Relaxed structures: Fm-3m LiCl(100) on P-3m1 SrZn2P2(0001)

8 cells of LiCl(100) on 7 of SrZn2P2(0001), with [01-1] along [1-100]; the film is strained by −1.0% and −2.0% in the plane and +1.2% along its normal. The learned potential PET-MAD placed the film on the substrate, for up to three pairs of terminations. DFT then relaxed up to 6 Å on each side of the interface, with the rest of the substrate held and the rest of the film rigid, and the same atoms of each slab alone.

The interface (64 Cl, 64 Li, 56 P, 28 Sr and 56 Zn atoms), relaxed in r2SCAN+rVV10:
268
Lattice="0 7.0461 0 -14.2382 -3.523 0 0 0 60.48" pbc="T T F"
Zn -12.206 -2.347 6.839
Zn -10.172 1.176 6.839
Zn -6.104 1.176 6.839
Zn -2.036 1.176 6.839
Zn -8.138 4.699 6.839
Zn -4.07 4.699 6.839
Zn -0.002 4.699 6.839
P -10.173 -1.174 7.186
P -6.105 -1.174 7.186
P -12.207 2.349 7.186
P -8.139 2.349 7.186
P -4.071 2.349 7.186
P -0.003 2.349 7.186
P -2.037 5.872 7.186
Sr -12.206 0.001 9.252
Sr -8.138 0.001 9.252
Sr -4.07 0.001 9.252
Sr -0.002 0.001 9.252
Sr -10.172 3.524 9.252
Sr -6.104 3.524 9.252
Sr -2.036 3.524 9.252
P -12.205 -2.349 11.188
P -10.171 1.174 11.188
P -6.103 1.174 11.188
P -2.035 1.174 11.188
P -8.137 4.697 11.188
P -4.069 4.697 11.188
P -0.001 4.697 11.188
Zn -10.17 -1.174 11.851
Zn -6.102 -1.174 11.851
Zn -12.204 2.349 11.851
Zn -8.136 2.349 11.851
Zn -4.068 2.349 11.851
Zn 0 2.349 11.851
Zn -2.034 5.872 11.851
Zn -12.204 -2.349 13.694
Zn -10.17 1.174 13.694
Zn -6.102 1.174 13.694
Zn -2.034 1.174 13.694
Zn -8.136 4.697 13.694
Zn -4.068 4.697 13.694
Zn 0 4.697 13.694
P -10.17 -1.174 14.361
P -6.102 -1.174 14.361
P -12.204 2.349 14.361
P -8.136 2.349 14.361
P -4.068 2.349 14.361
P 0 2.349 14.361
P -2.034 5.872 14.361
Sr -12.204 0 16.312
Sr -8.136 0 16.312
Sr -4.068 0 16.312
Sr 0 0 16.312
Sr -10.17 3.523 16.312
Sr -6.102 3.523 16.312
Sr -2.034 3.523 16.312
P -12.204 -2.349 18.264
P -10.17 1.174 18.264
P -6.102 1.174 18.264
P -2.034 1.174 18.264
P -8.136 4.697 18.264
P -4.068 4.697 18.264
P 0 4.697 18.264
Zn -10.17 -1.174 18.931
Zn -6.102 -1.174 18.931
Zn -12.204 2.349 18.931
Zn -8.136 2.349 18.931
Zn -4.068 2.349 18.931
Zn 0 2.349 18.931
Zn -2.034 5.872 18.931
Zn -12.204 -2.349 20.773
Zn -10.17 1.174 20.773
Zn -6.102 1.174 20.773
Zn -2.034 1.174 20.773
Zn -8.136 4.697 20.773
Zn -4.068 4.697 20.773
Zn 0 4.697 20.773
P -10.17 -1.174 21.44
P -6.102 -1.174 21.44
P -12.204 2.349 21.44
P -8.136 2.349 21.44
P -4.068 2.349 21.44
P 0 2.349 21.44
P -2.034 5.872 21.44
Sr -12.204 0 23.392
Sr -8.136 0 23.392
Sr -4.068 0 23.392
Sr 0 0 23.392
Sr -10.17 3.523 23.392
Sr -6.102 3.523 23.392
Sr -2.034 3.523 23.392
P -12.204 -2.349 25.343
P -10.17 1.174 25.343
P -6.102 1.174 25.343
P -2.034 1.174 25.343
P -8.136 4.697 25.343
P -4.068 4.697 25.343
P 0 4.697 25.343
Zn -10.17 -1.174 26.01
Zn -6.102 -1.174 26.01
Zn -12.204 2.349 26.01
Zn -8.136 2.349 26.01
Zn -4.068 2.349 26.01
Zn 0 2.349 26.01
Zn -2.034 5.872 26.01
Zn -12.204 -2.349 27.853
Zn -10.17 1.174 27.853
Zn -6.102 1.174 27.853
Zn -2.034 1.174 27.853
Zn -8.136 4.697 27.853
Zn -4.068 4.697 27.853
Zn 0 4.697 27.853
P -10.17 -1.175 28.518
P -6.101 -1.176 28.518
P -12.204 2.344 28.522
P -8.136 2.344 28.521
P -4.068 2.345 28.519
P -0.001 2.347 28.518
P -2.034 5.869 28.519
Sr -12.21 -0.016 30.468
Sr -8.131 -0.017 30.468
Sr -4.062 -0.007 30.468
Sr -0.002 0.002 30.459
Sr -10.17 3.53 30.451
Sr -6.099 3.526 30.457
Sr -2.038 3.518 30.468
P -10.173 1.175 32.444
P -12.182 -2.365 32.535
P -6.07 1.175 32.466
P -1.991 1.168 32.498
P -8.15 4.681 32.536
P -4.108 4.689 32.507
P -0.036 4.697 32.472
Zn -12.227 2.332 32.848
Zn -8.119 2.332 32.841
Zn -4.021 2.347 32.909
Zn -2.081 5.874 32.924
Zn -14.203 -1.163 32.956
Zn -10.164 -1.158 32.964
Zn -6.132 -1.161 32.96
Li -11.925 -2.633 35.43
Li -8.32 4.412 35.452
Cl -13.733 -0.88 35.621
Cl -10.123 -0.861 35.609
Cl -6.511 -0.875 35.618
Li -1.28 0.896 35.633
Li -4.718 4.419 35.587
Cl -2.916 6.152 35.649
Cl -3.08 2.631 35.663
Cl -13.619 2.664 35.724
Cl -10.113 2.692 35.745
Cl -6.607 2.672 35.733
Li -1.133 4.443 35.743
Li -11.853 0.931 35.836
Li -8.37 0.932 35.84
Li -4.865 0.928 35.769
Cl -4.786 0.873 38.249
Cl -1.232 0.892 38.242
Li -3.016 2.648 38.243
Li -13.656 2.681 38.224
Li -10.118 2.706 38.222
Li -6.575 2.686 38.223
Cl -4.765 4.42 38.243
Cl -1.208 4.399 38.246
Cl -11.903 -2.61 38.266
Li -13.683 -0.901 38.282
Li -10.12 -0.911 38.3
Li -6.552 -0.902 38.286
Cl -11.892 0.872 38.262
Cl -8.341 0.872 38.263
Cl -8.333 4.438 38.263
Li -2.981 6.163 38.252
Li -11.897 -2.637 40.821
Cl -13.676 -0.876 40.821
Cl -10.117 -0.876 40.821
Cl -6.557 -0.876 40.821
Li -11.897 0.886 40.821
Li -8.337 0.886 40.821
Li -4.777 0.886 40.821
Li -1.218 0.886 40.821
Cl -13.676 2.648 40.821
Cl -10.117 2.648 40.821
Cl -6.557 2.648 40.821
Cl -2.998 2.647 40.821
Li -8.337 4.409 40.821
Li -4.777 4.409 40.821
Li -1.218 4.409 40.821
Cl -2.998 6.171 40.821
Cl -11.897 -2.637 43.393
Li -13.676 -0.876 43.393
Li -10.117 -0.876 43.393
Li -6.557 -0.876 43.393
Cl -11.897 0.886 43.393
Cl -8.337 0.886 43.393
Cl -4.777 0.886 43.393
Cl -1.218 0.886 43.393
Li -13.676 2.648 43.393
Li -10.117 2.648 43.393
Li -6.557 2.648 43.393
Li -2.998 2.647 43.393
Cl -8.337 4.409 43.393
Cl -4.777 4.409 43.393
Cl -1.218 4.409 43.393
Li -2.998 6.171 43.393
Li -11.897 -2.637 45.965
Cl -13.676 -0.876 45.965
Cl -10.117 -0.876 45.965
Cl -6.557 -0.876 45.965
Li -11.897 0.886 45.965
Li -8.337 0.886 45.965
Li -4.777 0.886 45.965
Li -1.218 0.886 45.965
Cl -13.676 2.648 45.965
Cl -10.117 2.648 45.965
Cl -6.557 2.648 45.965
Cl -2.998 2.647 45.965
Li -8.337 4.409 45.965
Li -4.777 4.409 45.965
Li -1.218 4.409 45.965
Cl -2.998 6.171 45.965
Cl -11.897 -2.637 48.537
Li -13.676 -0.876 48.537
Li -10.117 -0.876 48.537
Li -6.557 -0.876 48.537
Cl -11.897 0.886 48.537
Cl -8.337 0.886 48.537
Cl -4.777 0.886 48.537
Cl -1.218 0.886 48.537
Li -13.676 2.648 48.537
Li -10.117 2.648 48.537
Li -6.557 2.648 48.537
Li -2.998 2.647 48.537
Cl -8.337 4.409 48.537
Cl -4.777 4.409 48.537
Cl -1.218 4.409 48.537
Li -2.998 6.171 48.537
Li -11.89 -2.632 51.148
Cl -13.676 -0.878 51.081
Cl -10.117 -0.878 51.081
Cl -6.557 -0.878 51.081
Li -11.89 0.891 51.148
Li -8.33 0.891 51.148
Li -4.771 0.891 51.148
Li -1.211 0.891 51.148
Cl -13.676 2.645 51.081
Cl -10.117 2.645 51.081
Cl -6.557 2.645 51.081
Cl -2.998 2.645 51.081
Li -8.33 4.414 51.148
Li -4.771 4.414 51.148
Li -1.211 4.414 51.148
Cl -2.998 6.168 51.081
Li -13.674 -0.874 53.526
Li -10.114 -0.874 53.526
Li -6.555 -0.874 53.526
Li -13.674 2.649 53.526
Li -10.114 2.649 53.526
Li -6.555 2.649 53.526
Li -2.995 2.649 53.526
Li -2.995 6.172 53.526
Cl -11.894 -2.64 53.707
Cl -11.894 0.883 53.707
Cl -8.334 0.883 53.707
Cl -4.775 0.883 53.707
Cl -1.215 0.883 53.707
Cl -8.334 4.406 53.707
Cl -4.775 4.406 53.707
Cl -1.215 4.406 53.707

The strained slab of Fm-3m LiCl(100) alone (64 Cl and 64 Li atoms), relaxed in r2SCAN+rVV10:
128
Lattice="0 7.0461 0 -14.2382 -3.523 0 0 0 32" pbc="T T F"
Cl -13.672 -0.89 6.973
Cl -10.112 -0.898 6.971
Cl -6.553 -0.89 6.973
Cl -13.672 2.631 6.973
Cl -10.112 2.627 6.971
Cl -6.553 2.632 6.973
Cl -2.995 2.628 6.972
Cl -2.993 6.152 6.972
Li -11.895 -2.65 7.164
Li -11.899 0.876 7.162
Li -8.331 0.871 7.166
Li -4.779 0.881 7.163
Li -1.217 0.874 7.167
Li -8.344 4.398 7.165
Li -4.776 4.399 7.164
Li -1.225 4.397 7.167
Li -13.673 -0.887 9.51
Li -10.115 -0.89 9.516
Li -6.553 -0.887 9.52
Li -13.672 2.635 9.516
Li -10.116 2.631 9.516
Li -6.555 2.639 9.515
Li -2.996 2.636 9.53
Li -2.997 6.159 9.515
Cl -11.893 -2.652 9.599
Cl -11.893 0.871 9.598
Cl -8.333 0.869 9.599
Cl -4.773 0.872 9.599
Cl -1.213 0.871 9.599
Cl -8.332 4.393 9.599
Cl -4.774 4.395 9.599
Cl -1.214 4.393 9.599
Li -11.893 -2.651 12.143
Cl -13.673 -0.889 12.143
Cl -10.114 -0.889 12.143
Cl -6.554 -0.889 12.143
Li -11.893 0.872 12.143
Li -8.334 0.872 12.143
Li -4.774 0.872 12.143
Li -1.215 0.872 12.143
Cl -13.673 2.634 12.143
Cl -10.114 2.634 12.143
Cl -6.554 2.634 12.143
Cl -2.995 2.634 12.143
Li -8.334 4.395 12.143
Li -4.774 4.395 12.143
Li -1.215 4.395 12.143
Cl -2.995 6.157 12.143
Cl -11.893 -2.651 14.715
Li -13.673 -0.889 14.715
Li -10.114 -0.889 14.715
Li -6.554 -0.889 14.715
Cl -11.893 0.872 14.715
Cl -8.334 0.872 14.715
Cl -4.774 0.872 14.715
Cl -1.215 0.872 14.715
Li -13.673 2.634 14.715
Li -10.114 2.634 14.715
Li -6.554 2.634 14.715
Li -2.995 2.634 14.715
Cl -8.334 4.395 14.715
Cl -4.774 4.395 14.715
Cl -1.215 4.395 14.715
Li -2.995 6.157 14.715
Li -11.893 -2.651 17.287
Cl -13.673 -0.889 17.287
Cl -10.114 -0.889 17.287
Cl -6.554 -0.889 17.287
Li -11.893 0.872 17.287
Li -8.334 0.872 17.287
Li -4.774 0.872 17.287
Li -1.215 0.872 17.287
Cl -13.673 2.634 17.287
Cl -10.114 2.634 17.287
Cl -6.554 2.634 17.287
Cl -2.995 2.634 17.287
Li -8.334 4.395 17.287
Li -4.774 4.395 17.287
Li -1.215 4.395 17.287
Cl -2.995 6.157 17.287
Cl -11.893 -2.651 19.859
Li -13.673 -0.889 19.859
Li -10.114 -0.889 19.859
Li -6.554 -0.889 19.859
Cl -11.893 0.872 19.859
Cl -8.334 0.872 19.859
Cl -4.774 0.872 19.859
Cl -1.215 0.872 19.859
Li -13.673 2.634 19.859
Li -10.114 2.634 19.859
Li -6.554 2.634 19.859
Li -2.995 2.634 19.859
Cl -8.334 4.395 19.859
Cl -4.774 4.395 19.859
Cl -1.215 4.395 19.859
Li -2.995 6.157 19.859
Cl -13.673 -0.891 22.403
Cl -10.113 -0.891 22.403
Cl -6.554 -0.891 22.403
Cl -13.673 2.632 22.403
Cl -10.113 2.632 22.403
Cl -6.554 2.632 22.403
Cl -2.994 2.632 22.403
Cl -2.994 6.155 22.403
Li -11.886 -2.646 22.469
Li -11.886 0.877 22.469
Li -8.327 0.877 22.469
Li -4.767 0.877 22.469
Li -1.208 0.877 22.469
Li -8.327 4.4 22.469
Li -4.767 4.4 22.469
Li -1.208 4.4 22.469
Li -13.671 -0.888 24.848
Li -10.111 -0.888 24.848
Li -6.552 -0.888 24.848
Li -13.671 2.635 24.848
Li -10.111 2.635 24.848
Li -6.552 2.635 24.848
Li -2.992 2.635 24.848
Li -2.992 6.158 24.848
Cl -11.891 -2.654 25.029
Cl -11.891 0.869 25.029
Cl -8.331 0.869 25.029
Cl -4.771 0.869 25.029
Cl -1.212 0.869 25.029
Cl -8.331 4.392 25.029
Cl -4.771 4.392 25.029
Cl -1.212 4.392 25.029
